Relaxed crystal structures

Hg4MnIn2Te8 (I-4m2), relaxed in r2SCAN+rVV10:
{"group": "I-4m2", "cell": {"a": 9.009, "c": 12.643}, "sites": [["Hg", "8g", 0.2259, 0.2259, 0], ["Mn", "2c", 0, 0.5, 0.25], ["In", "4e", 0, 0, 0.2476], ["Te", "8i", 0.2562, 0, 0.6225], ["Te", "8i", 0.2748, 0, 0.1441]]}

Hg4MnAl2Te8 (I-4m2), relaxed in r2SCAN+rVV10:
{"group": "I-4m2", "cell": {"a": 8.919, "c": 12.319}, "sites": [["Hg", "8g", 0.2268, 0.2268, 0], ["Mn", "2c", 0, 0.5, 0.25], ["Al", "4e", 0, 0, 0.248], ["Te", "8i", 0.2451, 0, 0.6277], ["Te", "8i", 0.2623, 0, 0.151]]}

Zn4MnIn2Te8 (I-4m2), relaxed in r2SCAN+rVV10:
{"group": "I-4m2", "cell": {"a": 8.683, "c": 12.348}, "sites": [["Zn", "8g", 0.2357, 0.2357, 0], ["Mn", "2c", 0, 0.5, 0.25], ["In", "4e", 0, 0, 0.2388], ["Te", "8i", 0.2533, 0, 0.6162], ["Te", "8i", 0.2774, 0, 0.1282]]}

Hg4MnGa2Te8 (I-4m2), relaxed in r2SCAN+rVV10:
{"group": "I-4m2", "cell": {"a": 8.902, "c": 12.342}, "sites": [["Hg", "8g", 0.2275, 0.2275, 0], ["Mn", "2c", 0, 0.5, 0.25], ["Ga", "4e", 0, 0, 0.2466], ["Te", "8i", 0.2452, 0, 0.6277], ["Te", "8i", 0.263, 0, 0.1504]]}

Cd4MnIn2Te8 (I-4m2), relaxed in r2SCAN+rVV10:
{"group": "I-4m2", "cell": {"a": 9.016, "c": 12.672}, "sites": [["Cd", "8g", 0.2341, 0.2341, 0], ["Mn", "2c", 0, 0.5, 0.25], ["In", "4e", 0, 0, 0.2395], ["Te", "8i", 0.2533, 0, 0.6253], ["Te", "8i", 0.2748, 0, 0.1404]]}

MgHg4In2Te8 (I-4m2), relaxed in r2SCAN+rVV10:
{"group": "I-4m2", "cell": {"a": 9.05, "c": 12.659}, "sites": [["Hg", "8g", 0.2255, 0.2255, 0], ["Mg", "2c", 0, 0.5, 0.25], ["In", "4e", 0, 0, 0.2482], ["Te", "8i", 0.2524, 0, 0.6201], ["Te", "8i", 0.2734, 0, 0.144]]}
